Relaxed point defects in MnMgLi2Sc2O6 (Fddd)

Each is one defect in a periodic cell, named by the atoms that it adds and removes. Nearby atoms may have rearranged, and its site needn't be the most stable one. Unless it was free, the lattice is the bulk crystal's, which may come from another functional.

One O vacancy (Li16Mg8Mn8O47Sc16), relaxed in r2SCAN+U:
95
Lattice="0 -4.4281 -9.0421 6.0333 -8.8562 0 0 -22.1406 -9.0421" pbc="T T T"
Mn 3.767 -29.885 -15.823
O 3.766 -27.626 -15.821
Mn 0.745 -25.466 -15.819
O 0.739 -23.207 -15.804
Sc 5.273 -27.665 -14.359
Sc 2.282 -23.259 -14.38
Li 5.207 -32.097 -14.336
O 5.335 -29.77 -14.315
Li 2.258 -27.693 -14.279
O 5.209 -25.557 -14.322
O 2.31 -25.356 -14.313
O 2.188 -21.167 -14.305
O 3.827 -27.567 -12.805
Sc 3.761 -25.463 -12.762
O 3.694 -23.354 -12.807
Li 3.76 -21.053 -12.85
Sc 0.764 -20.978 -12.759
O 0.693 -18.882 -12.806
Li 0.751 -16.62 -12.846
O 5.285 -29.829 -11.307
Mg 5.273 -27.663 -11.298
O 5.274 -25.502 -11.297
O 2.266 -25.434 -11.291
Mg 2.25 -23.244 -11.295
Mn 5.276 -23.249 -11.303
O 2.262 -21.063 -11.301
O 5.278 -20.993 -11.304
Mn 2.269 -18.801 -11.294
Mg 5.273 -18.828 -11.301
O 2.261 -16.555 -11.301
Mg 2.275 -14.394 -11.304
O 3.832 -27.789 -9.797
Li 3.764 -25.458 -9.752
O 0.803 -23.36 -9.774
O 3.705 -23.143 -9.801
Li 0.753 -21.043 -9.755
Sc 3.767 -21.035 -9.834
O 3.829 -18.931 -9.798
O 0.695 -18.708 -9.795
Sc 0.752 -16.601 -9.832
Li 3.788 -16.553 -9.769
O 0.815 -14.494 -9.8
O 3.728 -14.294 -9.814
Li 0.759 -12.189 -9.757
Sc 3.786 -12.198 -9.844
O 0.694 -9.863 -9.798
Sc 0.75 -7.749 -9.838
Li 5.281 -14.404 -8.363
Sc 5.277 -27.678 -8.253
O 5.336 -25.568 -8.281
Li 5.278 -23.245 -8.329
O 2.318 -21.14 -8.282
O 5.217 -20.932 -8.285
Li 2.266 -18.811 -8.343
Sc 5.281 -18.821 -8.257
O 5.335 -16.715 -8.284
O 2.198 -16.502 -8.277
Sc 2.263 -14.393 -8.255
O 2.325 -12.29 -8.289
O 5.221 -12.074 -8.286
Li 2.267 -9.967 -8.335
O 2.202 -7.647 -8.282
Sc 2.256 -23.251 -8.245
Mg 3.767 -21.04 -6.785
O 3.767 -18.867 -6.789
Mg 0.748 -16.608 -6.77
Mn 3.765 -16.603 -6.783
O 0.754 -14.434 -6.781
O 3.764 -14.354 -6.783
Mn 0.751 -12.179 -6.788
Mg 3.767 -12.185 -6.788
O 3.769 -10.013 -6.781
O 0.749 -9.922 -6.783
Mg 0.751 -7.753 -6.783
O 0.754 -5.587 -6.773
O 5.332 -16.509 -5.277
Sc 5.267 -14.404 -5.321
O 5.208 -12.3 -5.286
O 2.319 -12.081 -5.282
Sc 2.251 -9.969 -5.315
O 2.198 -7.858 -5.28
Li 5.287 -18.832 -5.237
Li 2.258 -14.328 -5.238
O 3.824 -14.286 -3.765
O 3.703 -10.071 -3.775
O 0.81 -9.859 -3.764
Li 3.782 -7.756 -3.815
O 0.691 -5.635 -3.764
Li 0.756 -3.46 -3.803
Sc 3.778 -12.175 -3.727
Sc 0.753 -7.752 -3.726
Mn 5.377 -9.95 -2.374
O 5.275 -12.241 -2.258
O 2.262 -7.8 -2.263
Mn 2.268 -5.552 -2.25
